Relaxed surfaces of Hf5O2 (C2/c)

Miller indices refer to the conventional cell with roughly a = 14.1 Å, b = 5.6 Å, c = 6.0 Å, beta = 104.8°. A slab's termination, or an adsorbate's site, needn't be the most stable one. Unless it was free, the lattice is the bulk crystal's, which may come from another functional.

A (112) slab with CO added as an adsorbate (CHf40O17), relaxed in r2SCAN with the first 29 atoms held:
58
Lattice="7.5499 0 0 -2.7661 12.4372 0 0 0 24.7432" pbc="T T F"
O 0.941 5.184 6.49
O 1.278 1.148 7.267
Hf 6.594 1.411 7.343
O 4.726 6.194 7.306
Hf 2.479 6.291 7.256
Hf -1.653 11.377 7.333
Hf 4.516 3.953 7.407
Hf 0.44 8.887 7.431
Hf 1.395 3.442 7.532
Hf -0.587 5.946 7.635
Hf 2.894 10.992 7.708
Hf 3.459 1.016 7.776
Hf 4.907 8.416 7.766
O 5.035 2.268 8.7
O -1.157 9.74 8.723
Hf 6.614 3.588 9.648
Hf 1.05 1.065 9.687
Hf 4.533 6.048 9.722
Hf 2.462 8.55 9.682
Hf 0.434 11.009 9.672
O -0.796 5.798 9.86
O 2.665 10.815 9.927
Hf 5.536 0.616 10.127
Hf 3.478 3.123 10.125
Hf 1.448 5.625 10.119
Hf -0.659 8.055 10.128
Hf 4.876 10.576 10.097
O 7.049 1.932 11.125
O 2.996 6.863 11.118
Hf 3.14 0.735 12.119
Hf 1.058 3.183 12.093
Hf -0.971 5.674 12.113
Hf 4.505 8.186 12.13
Hf 2.401 10.659 12.141
O 4.607 10.424 12.344
O 3.284 2.985 12.365
Hf 5.507 2.755 12.513
Hf 0.029 0.264 12.608
Hf 3.407 5.206 12.586
Hf 1.449 7.729 12.555
Hf -0.7 10.203 12.569
O 5.013 6.526 13.521
O 0.886 11.498 13.526
Hf 5.173 0.353 14.494
Hf -0.949 7.755 14.452
Hf 3.128 2.855 14.575
Hf 4.393 10.302 14.598
Hf 1.106 5.332 14.699
Hf 5.508 4.875 14.836
O 5.316 2.665 14.931
Hf 3.451 7.338 14.899
Hf 1.412 9.801 14.869
Hf -0.691 12.215 14.895
Hf -0.055 2.439 14.993
O 1.217 7.615 14.984
C 7.365 0.231 15.058
O 1.543 3.5 15.686
O -2.348 11.644 15.986

A (100) slab with OH added as an adsorbate (HHf40O17), relaxed in r2SCAN with the first 28 atoms held:
58
Lattice="5.6181 6.007 0 -5.6181 6.007 0 0 0 27.1824" pbc="T T F"
Hf 0.391 2.258 6.442
Hf -0.391 5.262 6.442
Hf 0.391 8.265 6.442
Hf -0.391 11.269 6.442
O 1.358 4.154 6.845
O -1.358 7.158 6.845
O 4.26 7.158 6.845
O 1.358 10.161 6.845
Hf -2.369 3.178 7.472
Hf -3.249 6.182 7.472
Hf 2.369 6.182 7.472
Hf -2.369 9.185 7.472
Hf -0.503 0.961 8.983
Hf 0.503 3.965 8.983
Hf -0.503 6.968 8.983
Hf 0.503 9.972 8.983
Hf -2.336 4.799 10.298
Hf 3.282 4.799 10.298
Hf -3.282 7.803 10.298
Hf 2.336 7.803 10.298
O 1.387 3.725 11.01
O -1.387 6.729 11.01
O 4.231 6.729 11.01
O 1.387 9.732 11.01
Hf -0.473 2.667 11.67
Hf -5.145 5.67 11.67
Hf 0.473 5.67 11.67
Hf -0.473 8.674 11.67
Hf 2.341 3.457 13.012
Hf -2.331 6.463 13.017
Hf 3.281 6.463 13.008
Hf 2.333 9.471 13.014
O -1.428 2.405 13.665
O -4.197 5.41 13.679
O 1.424 5.405 13.68
O -1.421 8.405 13.675
Hf 0.47 1.332 14.36
Hf -0.467 4.332 14.382
Hf 0.477 7.333 14.382
Hf -0.47 10.335 14.403
Hf 2.329 5.15 15.693
Hf -3.31 5.18 15.707
Hf -2.307 8.174 15.722
Hf 3.32 8.165 15.694
Hf 0.468 2.965 17.117
Hf -0.423 5.97 17.201
Hf 5.23 5.983 17.237
Hf 0.448 8.991 17.207
O -1.431 1.974 17.813
O 1.483 4.972 17.839
O -1.399 7.98 17.753
O -4.136 4.989 17.857
Hf -2.381 3.869 18.223
Hf 2.438 6.862 18.228
Hf 3.217 3.824 18.323
Hf -3.168 6.87 18.388
O -2.815 8.384 19.886
H 2.206 2.543 20.62

A (510) slab with OH added as an adsorbate (HHf40O17), relaxed in r2SCAN with the first 29 atoms held:
58
Lattice="6.007 0 0 -1.7778 15.5954 0 0 0 24.8192" pbc="T T F"
O 4.203 3.727 6.496
O 1.144 1.135 7.282
Hf -0.036 3.062 7.298
O 3.684 10.58 7.297
Hf 5.241 0.062 7.416
Hf 0.943 6.322 7.433
Hf 1.771 9.461 7.424
Hf 2.659 12.554 7.364
Hf 3.06 2.342 7.539
Hf 4.004 5.39 7.695
Hf -0.316 11.656 7.744
Hf 0.473 14.826 7.737
Hf 4.806 8.646 7.829
O 2.39 14.286 8.693
O 0.719 8.073 8.78
Hf 0.962 1.255 9.692
Hf 1.775 4.389 9.652
Hf 4.334 13.725 9.726
Hf 2.665 7.496 9.756
Hf 3.47 10.622 9.752
O 3.731 5.548 9.919
O -0.588 11.75 9.942
Hf 4.798 3.52 10.141
Hf 1.339 12.881 10.09
Hf 3.939 0.381 10.154
Hf -0.328 6.653 10.166
Hf 0.461 9.776 10.197
O 0.712 2.949 11.165
O 2.413 9.253 11.154
Hf 2.668 2.428 12.125
Hf 3.449 5.557 12.151
Hf 4.333 8.683 12.181
Hf -0.81 11.819 12.162
Hf 0.004 14.914 12.233
O 3.727 0.451 12.389
O -0.613 6.659 12.396
Hf 5.682 1.58 12.588
Hf 0.455 4.716 12.552
Hf 2.156 10.934 12.628
Hf 3.015 14.066 12.581
Hf 1.345 7.815 12.661
O 2.394 4.136 13.532
O -1.068 13.51 13.628
Hf 3.468 0.539 14.548
Hf 4.332 3.583 14.463
Hf 5.134 6.811 14.623
Hf 0.865 12.941 14.555
Hf 0.054 9.851 14.779
Hf 1.36 2.808 14.917
Hf 2.173 5.897 14.888
Hf 3.884 12.131 14.912
O 5.376 1.635 14.97
Hf 3.153 9.13 15.024
O 1.969 11.056 15.035
Hf -1.33 15.208 14.97
O 4.92 8.468 15.828
O 1.768 0.992 16.085
H 1.986 0.901 17.02

A (510) slab with OH added as an adsorbate (HHf40O17), relaxed in r2SCAN with the first 29 atoms held:
58
Lattice="6.007 0 0 -1.7778 15.5954 0 0 0 24.8192" pbc="T T F"
O 4.203 3.727 6.496
O 1.144 1.135 7.282
Hf -0.036 3.062 7.298
O 3.684 10.58 7.297
Hf 5.241 0.062 7.416
Hf 0.943 6.322 7.433
Hf 1.771 9.461 7.424
Hf 2.659 12.554 7.364
Hf 3.06 2.342 7.539
Hf 4.004 5.39 7.695
Hf -0.316 11.656 7.744
Hf 0.473 14.826 7.737
Hf 4.806 8.646 7.829
O 2.39 14.286 8.693
O 0.719 8.073 8.78
Hf 0.962 1.255 9.692
Hf 1.775 4.389 9.652
Hf 4.334 13.725 9.726
Hf 2.665 7.496 9.756
Hf 3.47 10.622 9.752
O 3.731 5.548 9.919
O -0.588 11.75 9.942
Hf 4.798 3.52 10.141
Hf 1.339 12.881 10.09
Hf 3.939 0.381 10.154
Hf -0.328 6.653 10.166
Hf 0.461 9.776 10.197
O 0.712 2.949 11.165
O 2.413 9.253 11.154
Hf 2.669 2.422 12.124
Hf 3.455 5.55 12.159
Hf 4.34 8.689 12.178
Hf -0.814 11.828 12.153
Hf 0.004 14.91 12.237
O 3.715 0.447 12.383
O -0.595 6.664 12.399
Hf 5.664 1.571 12.565
Hf 0.467 4.701 12.564
Hf 1.371 7.817 12.634
Hf 2.161 10.936 12.63
Hf 3.015 14.059 12.6
O 2.408 4.132 13.553
O -1.054 13.491 13.642
Hf 4.33 3.56 14.501
Hf 3.443 0.527 14.582
Hf 5.206 6.778 14.577
Hf 0.872 12.947 14.583
Hf -0.036 9.847 14.762
Hf 1.353 2.721 14.888
Hf 3.899 12.095 14.916
O 5.447 1.617 15.019
Hf 2.164 5.857 14.986
Hf 3.062 9.055 15.022
O 1.98 10.985 15.021
Hf -1.312 15.225 14.962
O 4.989 8.367 15.809
O 2.577 7.346 16.371
H 3.204 7.197 17.092

A (510) slab with OH added as an adsorbate (HHf40O17), relaxed in r2SCAN with the first 29 atoms held:
58
Lattice="6.007 0 0 -1.7778 15.5954 0 0 0 24.8192" pbc="T T F"
O 4.203 3.727 6.496
O 1.144 1.135 7.282
Hf -0.036 3.062 7.298
O 3.684 10.58 7.297
Hf 5.241 0.062 7.416
Hf 0.943 6.322 7.433
Hf 1.771 9.461 7.424
Hf 2.659 12.554 7.364
Hf 3.06 2.342 7.539
Hf 4.004 5.39 7.695
Hf -0.316 11.656 7.744
Hf 0.473 14.826 7.737
Hf 4.806 8.646 7.829
O 2.39 14.286 8.693
O 0.719 8.073 8.78
Hf 0.962 1.255 9.692
Hf 1.775 4.389 9.652
Hf 4.334 13.725 9.726
Hf 2.665 7.496 9.756
Hf 3.47 10.622 9.752
O 3.731 5.548 9.919
O -0.588 11.75 9.942
Hf 4.798 3.52 10.141
Hf 1.339 12.881 10.09
Hf 3.939 0.381 10.154
Hf -0.328 6.653 10.166
Hf 0.461 9.776 10.197
O 0.712 2.949 11.165
O 2.413 9.253 11.154
Hf 2.663 2.439 12.121
Hf 3.456 5.554 12.148
Hf 4.334 8.673 12.176
Hf -0.795 11.821 12.189
Hf 0.014 14.924 12.25
O 3.714 0.452 12.38
O -0.608 6.653 12.392
Hf 5.659 1.599 12.563
Hf 0.467 4.714 12.556
Hf 1.346 7.808 12.649
Hf 2.163 10.922 12.614
Hf 3.02 14.082 12.633
O 2.411 4.149 13.535
O -1.05 13.522 13.644
Hf 4.326 3.583 14.487
Hf 3.457 0.637 14.561
Hf 5.143 6.794 14.62
Hf 0.879 12.933 14.57
Hf 0.059 9.821 14.731
Hf 1.364 2.793 14.911
Hf 2.184 5.907 14.876
O 5.462 1.652 15.011
Hf 3.167 9.116 15.025
O 1.975 11.036 14.995
Hf 3.844 12.13 14.954
Hf -1.304 15.338 14.977
O 4.934 8.456 15.817
O -0.88 13.515 16.098
H -0.698 13.495 17.042

A (112) slab with OH added as an adsorbate (HHf40O17), relaxed in r2SCAN with the first 29 atoms held:
58
Lattice="7.5499 0 0 -2.7661 12.4372 0 0 0 24.7432" pbc="T T F"
O 0.941 5.184 6.49
O 1.278 1.148 7.267
Hf 6.594 1.411 7.343
O 4.726 6.194 7.306
Hf 2.479 6.291 7.256
Hf -1.653 11.377 7.333
Hf 4.516 3.953 7.407
Hf 0.44 8.887 7.431
Hf 1.395 3.442 7.532
Hf -0.587 5.946 7.635
Hf 2.894 10.992 7.708
Hf 3.459 1.016 7.776
Hf 4.907 8.416 7.766
O 5.035 2.268 8.7
O -1.157 9.74 8.723
Hf 6.614 3.588 9.648
Hf 1.05 1.065 9.687
Hf 4.533 6.048 9.722
Hf 2.462 8.55 9.682
Hf 0.434 11.009 9.672
O -0.796 5.798 9.86
O 2.665 10.815 9.927
Hf 5.536 0.616 10.127
Hf 3.478 3.123 10.125
Hf 1.448 5.625 10.119
Hf -0.659 8.055 10.128
Hf 4.876 10.576 10.097
O 7.049 1.932 11.125
O 2.996 6.863 11.118
Hf 3.153 0.738 12.117
Hf 1.048 3.17 12.133
Hf -0.987 5.671 12.11
Hf 4.507 8.178 12.115
Hf 2.403 10.651 12.155
O 4.617 10.424 12.318
O 3.291 2.99 12.379
Hf 0.043 0.237 12.541
Hf 5.513 2.741 12.521
Hf 3.437 5.194 12.586
Hf 1.464 7.729 12.576
Hf -0.701 10.22 12.551
O 4.997 6.516 13.537
O 0.874 11.48 13.531
Hf -0.96 7.764 14.443
Hf 5.132 0.385 14.465
Hf 4.436 10.264 14.507
Hf 3.086 2.853 14.606
Hf 1.11 5.338 14.687
Hf 5.542 4.828 14.836
Hf -0.738 12.355 14.813
O 5.325 2.59 14.945
Hf 3.49 7.335 14.92
O 1.181 7.615 14.926
Hf 1.332 9.879 14.925
Hf 0.028 2.493 15.008
O 1.559 3.612 15.76
O 3.081 9.146 16.063
H 3.323 9.358 16.971

A (112) slab with OH added as an adsorbate (HHf40O17), relaxed in r2SCAN with the first 29 atoms held:
58
Lattice="7.5499 0 0 -2.7661 12.4372 0 0 0 24.7432" pbc="T T F"
O 0.941 5.184 6.49
O 1.278 1.148 7.267
Hf 6.594 1.411 7.343
O 4.726 6.194 7.306
Hf 2.479 6.291 7.256
Hf -1.653 11.377 7.333
Hf 4.516 3.953 7.407
Hf 0.44 8.887 7.431
Hf 1.395 3.442 7.532
Hf -0.587 5.946 7.635
Hf 2.894 10.992 7.708
Hf 3.459 1.016 7.776
Hf 4.907 8.416 7.766
O 5.035 2.268 8.7
O -1.157 9.74 8.723
Hf 6.614 3.588 9.648
Hf 1.05 1.065 9.687
Hf 4.533 6.048 9.722
Hf 2.462 8.55 9.682
Hf 0.434 11.009 9.672
O -0.796 5.798 9.86
O 2.665 10.815 9.927
Hf 5.536 0.616 10.127
Hf 3.478 3.123 10.125
Hf 1.448 5.625 10.119
Hf -0.659 8.055 10.128
Hf 4.876 10.576 10.097
O 7.049 1.932 11.125
O 2.996 6.863 11.118
Hf 3.152 0.74 12.106
Hf 1.054 3.166 12.127
Hf -0.989 5.689 12.138
Hf 4.498 8.198 12.133
Hf 2.391 10.66 12.144
O 4.604 10.411 12.311
O 3.305 2.994 12.379
Hf 5.521 2.743 12.513
Hf 1.444 7.737 12.529
Hf 0.025 0.241 12.556
Hf 3.439 5.202 12.607
Hf -0.723 10.225 12.573
O 4.997 6.538 13.549
O 0.868 11.491 13.513
Hf 5.141 0.365 14.467
Hf -0.951 7.783 14.454
Hf 4.33 10.303 14.53
Hf 3.084 2.832 14.595
Hf 1.105 5.309 14.634
Hf -0.726 12.354 14.805
O 5.328 2.606 14.915
Hf 5.529 4.794 14.869
Hf 3.38 7.406 14.906
O 1.201 7.64 14.938
Hf 1.336 9.868 14.914
Hf 0.031 2.479 15.011
O 1.571 3.608 15.742
O 5.098 6.653 16.004
H 5.247 6.802 16.942

A (100) slab with Cl added as an adsorbate (ClHf40O16), relaxed in r2SCAN with the first 28 atoms held:
57
Lattice="5.6181 6.007 0 -5.6181 6.007 0 0 0 27.1824" pbc="T T F"
Hf 0.391 2.258 6.442
Hf -0.391 5.262 6.442
Hf 0.391 8.265 6.442
Hf -0.391 11.269 6.442
O 1.358 4.154 6.845
O -1.358 7.158 6.845
O 4.26 7.158 6.845
O 1.358 10.161 6.845
Hf -2.369 3.178 7.472
Hf -3.249 6.182 7.472
Hf 2.369 6.182 7.472
Hf -2.369 9.185 7.472
Hf -0.503 0.961 8.983
Hf 0.503 3.965 8.983
Hf -0.503 6.968 8.983
Hf 0.503 9.972 8.983
Hf -2.336 4.799 10.298
Hf 3.282 4.799 10.298
Hf -3.282 7.803 10.298
Hf 2.336 7.803 10.298
O 1.387 3.725 11.01
O -1.387 6.729 11.01
O 4.231 6.729 11.01
O 1.387 9.732 11.01
Hf -0.473 2.667 11.67
Hf -5.145 5.67 11.67
Hf 0.473 5.67 11.67
Hf -0.473 8.674 11.67
Hf 2.338 3.455 13.011
Hf -2.334 6.461 13.015
Hf 3.28 6.468 13.009
Hf 2.329 9.467 13.015
O -1.426 2.405 13.671
O -4.198 5.411 13.679
O 1.428 5.406 13.68
O -1.419 8.402 13.673
Hf 0.469 1.332 14.37
Hf -0.471 4.333 14.375
Hf 0.472 7.329 14.386
Hf -0.471 10.332 14.391
Hf 2.32 5.141 15.701
Hf -3.319 5.179 15.71
Hf -2.309 8.181 15.712
Hf 3.311 8.176 15.699
Hf 0.454 2.958 17.147
Hf -0.444 5.967 17.193
Hf 5.191 5.97 17.223
Hf 0.432 8.978 17.209
O -1.445 1.977 17.84
O 1.445 4.974 17.847
O -1.44 7.989 17.754
O -4.172 4.994 17.862
Hf -2.414 3.867 18.226
Hf 2.411 6.867 18.224
Hf 3.177 3.826 18.317
Hf -3.203 6.874 18.369
Cl -2.862 8.369 20.422

A (510) slab with Cl added as an adsorbate (ClHf40O16), relaxed in r2SCAN with the first 29 atoms held:
57
Lattice="6.007 0 0 -1.7778 15.5954 0 0 0 24.8192" pbc="T T F"
O 4.203 3.727 6.496
O 1.144 1.135 7.282
Hf -0.036 3.062 7.298
O 3.684 10.58 7.297
Hf 5.241 0.062 7.416
Hf 0.943 6.322 7.433
Hf 1.771 9.461 7.424
Hf 2.659 12.554 7.364
Hf 3.06 2.342 7.539
Hf 4.004 5.39 7.695
Hf -0.316 11.656 7.744
Hf 0.473 14.826 7.737
Hf 4.806 8.646 7.829
O 2.39 14.286 8.693
O 0.719 8.073 8.78
Hf 0.962 1.255 9.692
Hf 1.775 4.389 9.652
Hf 4.334 13.725 9.726
Hf 2.665 7.496 9.756
Hf 3.47 10.622 9.752
O 3.731 5.548 9.919
O -0.588 11.75 9.942
Hf 4.798 3.52 10.141
Hf 1.339 12.881 10.09
Hf 3.939 0.381 10.154
Hf -0.328 6.653 10.166
Hf 0.461 9.776 10.197
O 0.712 2.949 11.165
O 2.413 9.253 11.154
Hf 2.67 2.428 12.121
Hf 3.451 5.555 12.15
Hf 4.333 8.683 12.183
Hf -0.813 11.821 12.16
Hf 0 14.914 12.236
O 3.719 0.452 12.381
O -0.613 6.656 12.394
Hf 0.457 4.714 12.549
Hf 5.682 1.577 12.594
Hf 2.153 10.934 12.628
Hf 3.006 14.067 12.588
Hf 1.345 7.812 12.661
O 2.397 4.13 13.526
O -1.07 13.511 13.624
Hf 3.486 0.529 14.548
Hf 4.331 3.57 14.473
Hf 5.136 6.808 14.622
Hf 0.855 12.936 14.561
Hf 0.053 9.847 14.776
Hf 1.357 2.815 14.919
Hf 2.176 5.892 14.879
Hf 3.881 12.12 14.907
O 5.388 1.65 14.99
Hf 3.152 9.126 15.026
O 1.964 11.051 15.037
Hf -1.354 15.181 14.989
O 4.92 8.463 15.826
Cl 1.82 0.983 16.685

A (510) slab with Cl added as an adsorbate (ClHf40O16), relaxed in r2SCAN with the first 29 atoms held:
57
Lattice="6.007 0 0 -1.7778 15.5954 0 0 0 24.8192" pbc="T T F"
O 4.203 3.727 6.496
O 1.144 1.135 7.282
Hf -0.036 3.062 7.298
O 3.684 10.58 7.297
Hf 5.241 0.062 7.416
Hf 0.943 6.322 7.433
Hf 1.771 9.461 7.424
Hf 2.659 12.554 7.364
Hf 3.06 2.342 7.539
Hf 4.004 5.39 7.695
Hf -0.316 11.656 7.744
Hf 0.473 14.826 7.737
Hf 4.806 8.646 7.829
O 2.39 14.286 8.693
O 0.719 8.073 8.78
Hf 0.962 1.255 9.692
Hf 1.775 4.389 9.652
Hf 4.334 13.725 9.726
Hf 2.665 7.496 9.756
Hf 3.47 10.622 9.752
O 3.731 5.548 9.919
O -0.588 11.75 9.942
Hf 4.798 3.52 10.141
Hf 1.339 12.881 10.09
Hf 3.939 0.381 10.154
Hf -0.328 6.653 10.166
Hf 0.461 9.776 10.197
O 0.712 2.949 11.165
O 2.413 9.253 11.154
Hf 2.667 2.424 12.122
Hf 3.454 5.543 12.15
Hf 4.337 8.679 12.161
Hf -0.817 11.829 12.159
Hf 0 14.915 12.233
O 3.712 0.451 12.38
O -0.595 6.661 12.4
Hf 5.663 1.577 12.566
Hf 0.469 4.705 12.565
Hf 1.365 7.814 12.638
Hf 2.165 10.94 12.631
Hf 3.011 14.068 12.6
O 2.411 4.141 13.553
O -1.061 13.503 13.637
Hf 4.329 3.555 14.49
Hf 3.437 0.536 14.579
Hf 5.172 6.813 14.582
Hf 0.86 12.96 14.582
Hf -0.026 9.886 14.74
Hf 1.358 2.735 14.886
Hf 3.884 12.121 14.922
O 5.446 1.631 15.015
Hf 2.177 5.875 14.976
Hf 3.088 9.102 15.042
O 1.949 11.009 15.04
Hf -1.316 15.239 14.96
O 4.945 8.418 15.783
Cl 2.174 7.452 16.931

A (510) slab with Cl added as an adsorbate (ClHf40O16), relaxed in r2SCAN with the first 29 atoms held:
57
Lattice="6.007 0 0 -1.7778 15.5954 0 0 0 24.8192" pbc="T T F"
O 4.203 3.727 6.496
O 1.144 1.135 7.282
Hf -0.036 3.062 7.298
O 3.684 10.58 7.297
Hf 5.241 0.062 7.416
Hf 0.943 6.322 7.433
Hf 1.771 9.461 7.424
Hf 2.659 12.554 7.364
Hf 3.06 2.342 7.539
Hf 4.004 5.39 7.695
Hf -0.316 11.656 7.744
Hf 0.473 14.826 7.737
Hf 4.806 8.646 7.829
O 2.39 14.286 8.693
O 0.719 8.073 8.78
Hf 0.962 1.255 9.692
Hf 1.775 4.389 9.652
Hf 4.334 13.725 9.726
Hf 2.665 7.496 9.756
Hf 3.47 10.622 9.752
O 3.731 5.548 9.919
O -0.588 11.75 9.942
Hf 4.798 3.52 10.141
Hf 1.339 12.881 10.09
Hf 3.939 0.381 10.154
Hf -0.328 6.653 10.166
Hf 0.461 9.776 10.197
O 0.712 2.949 11.165
O 2.413 9.253 11.154
Hf 2.661 2.426 12.123
Hf 3.455 5.547 12.154
Hf 4.333 8.679 12.178
Hf -0.805 11.818 12.17
Hf 0.012 14.913 12.236
O 3.707 0.448 12.394
O -0.604 6.653 12.405
Hf 5.657 1.574 12.561
Hf 0.461 4.703 12.568
Hf 2.174 10.952 12.636
Hf 3.018 14.063 12.557
Hf 1.351 7.813 12.666
O 2.404 4.125 13.547
O -1.021 13.506 13.622
Hf 4.321 3.542 14.492
Hf 3.436 0.539 14.59
Hf 5.132 6.827 14.632
Hf 0.856 12.982 14.636
Hf 0.077 9.876 14.778
Hf 1.351 2.716 14.889
Hf 2.188 5.883 14.883
Hf 3.896 12.161 14.915
Hf -1.338 15.237 14.941
O 5.447 1.641 15.038
Hf 3.173 9.161 15.016
O 1.975 11.059 15.055
O 4.938 8.495 15.826
Cl 2.663 14.114 16.498

A (112) slab with Cl added as an adsorbate (ClHf40O16), relaxed in r2SCAN with the first 29 atoms held:
57
Lattice="7.5499 0 0 -2.7661 12.4372 0 0 0 24.7432" pbc="T T F"
O 0.941 5.184 6.49
O 1.278 1.148 7.267
Hf 6.594 1.411 7.343
O 4.726 6.194 7.306
Hf 2.479 6.291 7.256
Hf -1.653 11.377 7.333
Hf 4.516 3.953 7.407
Hf 0.44 8.887 7.431
Hf 1.395 3.442 7.532
Hf -0.587 5.946 7.635
Hf 2.894 10.992 7.708
Hf 3.459 1.016 7.776
Hf 4.907 8.416 7.766
O 5.035 2.268 8.7
O -1.157 9.74 8.723
Hf 6.614 3.588 9.648
Hf 1.05 1.065 9.687
Hf 4.533 6.048 9.722
Hf 2.462 8.55 9.682
Hf 0.434 11.009 9.672
O -0.796 5.798 9.86
O 2.665 10.815 9.927
Hf 5.536 0.616 10.127
Hf 3.478 3.123 10.125
Hf 1.448 5.625 10.119
Hf -0.659 8.055 10.128
Hf 4.876 10.576 10.097
O 7.049 1.932 11.125
O 2.996 6.863 11.118
Hf 3.154 0.743 12.114
Hf 1.048 3.169 12.13
Hf -0.984 5.672 12.11
Hf 4.511 8.181 12.112
Hf 2.403 10.652 12.156
O 4.613 10.421 12.316
O 3.292 2.993 12.378
Hf 0.036 0.237 12.549
Hf 5.514 2.744 12.521
Hf 3.437 5.195 12.581
Hf 1.468 7.738 12.579
Hf -0.707 10.225 12.553
O 4.999 6.524 13.53
O 0.877 11.483 13.525
Hf -0.957 7.768 14.44
Hf 5.127 0.391 14.469
Hf 4.45 10.274 14.517
Hf 3.083 2.86 14.604
Hf 1.116 5.35 14.68
Hf 5.54 4.835 14.831
Hf -0.734 12.37 14.804
O 5.322 2.595 14.942
Hf 3.496 7.324 14.92
O 1.186 7.625 14.933
Hf 1.302 9.897 14.936
Hf 0.027 2.505 15.002
O 1.558 3.624 15.756
Cl 3.115 9.192 16.665

A (112) slab with Cl added as an adsorbate (ClHf40O16), relaxed in r2SCAN with the first 29 atoms held:
57
Lattice="7.5499 0 0 -2.7661 12.4372 0 0 0 24.7432" pbc="T T F"
O 0.941 5.184 6.49
O 1.278 1.148 7.267
Hf 6.594 1.411 7.343
O 4.726 6.194 7.306
Hf 2.479 6.291 7.256
Hf -1.653 11.377 7.333
Hf 4.516 3.953 7.407
Hf 0.44 8.887 7.431
Hf 1.395 3.442 7.532
Hf -0.587 5.946 7.635
Hf 2.894 10.992 7.708
Hf 3.459 1.016 7.776
Hf 4.907 8.416 7.766
O 5.035 2.268 8.7
O -1.157 9.74 8.723
Hf 6.614 3.588 9.648
Hf 1.05 1.065 9.687
Hf 4.533 6.048 9.722
Hf 2.462 8.55 9.682
Hf 0.434 11.009 9.672
O -0.796 5.798 9.86
O 2.665 10.815 9.927
Hf 5.536 0.616 10.127
Hf 3.478 3.123 10.125
Hf 1.448 5.625 10.119
Hf -0.659 8.055 10.128
Hf 4.876 10.576 10.097
O 7.049 1.932 11.125
O 2.996 6.863 11.118
Hf 3.154 0.739 12.104
Hf 1.056 3.167 12.132
Hf -0.992 5.687 12.125
Hf 4.501 8.192 12.135
Hf 2.399 10.663 12.139
O 4.607 10.411 12.311
O 3.306 2.994 12.378
Hf 5.521 2.732 12.507
Hf 1.448 7.731 12.532
Hf 0.028 0.239 12.553
Hf 3.449 5.206 12.616
Hf -0.72 10.222 12.565
O 0.873 11.487 13.504
O 5.012 6.539 13.607
Hf -0.939 7.81 14.427
Hf 5.145 0.362 14.466
Hf 4.334 10.293 14.529
Hf 3.093 2.831 14.59
Hf 1.099 5.293 14.632
Hf -0.721 12.349 14.802
O 5.346 2.595 14.919
Hf 5.566 4.757 14.852
Hf 3.358 7.421 14.907
O 1.212 7.638 14.946
Hf 1.345 9.879 14.913
Hf 0.054 2.463 15.011
O 1.588 3.607 15.748
Cl 5.135 6.647 16.588

A (112) slab with Cl added as an adsorbate (ClHf40O16), relaxed in r2SCAN with the first 29 atoms held:
57
Lattice="7.5499 0 0 -2.7661 12.4372 0 0 0 24.7432" pbc="T T F"
O 0.941 5.184 6.49
O 1.278 1.148 7.267
Hf 6.594 1.411 7.343
O 4.726 6.194 7.306
Hf 2.479 6.291 7.256
Hf -1.653 11.377 7.333
Hf 4.516 3.953 7.407
Hf 0.44 8.887 7.431
Hf 1.395 3.442 7.532
Hf -0.587 5.946 7.635
Hf 2.894 10.992 7.708
Hf 3.459 1.016 7.776
Hf 4.907 8.416 7.766
O 5.035 2.268 8.7
O -1.157 9.74 8.723
Hf 6.614 3.588 9.648
Hf 1.05 1.065 9.687
Hf 4.533 6.048 9.722
Hf 2.462 8.55 9.682
Hf 0.434 11.009 9.672
O -0.796 5.798 9.86
O 2.665 10.815 9.927
Hf 5.536 0.616 10.127
Hf 3.478 3.123 10.125
Hf 1.448 5.625 10.119
Hf -0.659 8.055 10.128
Hf 4.876 10.576 10.097
O 7.049 1.932 11.125
O 2.996 6.863 11.118
Hf 3.137 0.734 12.119
Hf 1.044 3.177 12.112
Hf -0.97 5.664 12.11
Hf 4.515 8.181 12.119
Hf 2.416 10.66 12.15
O 3.277 3 12.372
O 4.619 10.418 12.361
Hf 5.502 2.738 12.505
Hf 1.449 7.715 12.546
Hf 0.042 0.251 12.581
Hf 3.437 5.205 12.582
Hf -0.705 10.218 12.583
O 5.016 6.516 13.534
O 0.892 11.505 13.533
Hf -0.935 7.738 14.438
Hf 5.114 0.398 14.467
Hf 3.102 2.849 14.594
Hf 4.403 10.238 14.613
Hf 1.115 5.324 14.725
Hf 5.541 4.831 14.823
Hf 0.014 2.497 14.917
O 5.336 2.6 14.933
Hf 3.463 7.358 14.9
Hf 1.433 9.82 14.886
Hf -0.687 12.245 14.917
O 1.227 7.628 14.973
O 1.571 3.554 15.747
Cl -2.015 11.159 16.769

A (100) slab with H added as an adsorbate (HHf20O8), relaxed in RPBE with the first 20 atoms held:
29
Lattice="5.6915 0 0 0 6.0889 0 0 0 27.341" pbc="T T F"
Hf 0.39 2.268 6.446
Hf 5.302 5.312 6.446
O 4.306 1.133 6.816
O 1.385 4.177 6.816
Hf 2.396 0.156 7.521
Hf 3.296 3.201 7.521
Hf 5.197 0.944 9.014
Hf 0.495 3.989 9.014
Hf 2.365 1.79 10.349
Hf 3.326 4.835 10.349
O 4.289 0.704 11.072
O 1.403 3.749 11.072
Hf 5.211 2.676 11.738
Hf 0.481 5.721 11.738
Hf 3.327 0.432 13.103
Hf 2.365 3.476 13.103
O 4.248 2.404 13.769
O 1.443 5.448 13.769
Hf 0.48 1.318 14.492
Hf 5.211 4.362 14.492
Hf 3.332 2.16 15.832
Hf 2.348 5.215 15.846
Hf 0.435 2.989 17.325
Hf 5.243 6.028 17.264
O 4.233 1.98 18.031
O 1.413 5.021 17.954
Hf 2.489 0.766 18.445
Hf 3.233 3.896 18.475
H 3.118 5.445 19.81
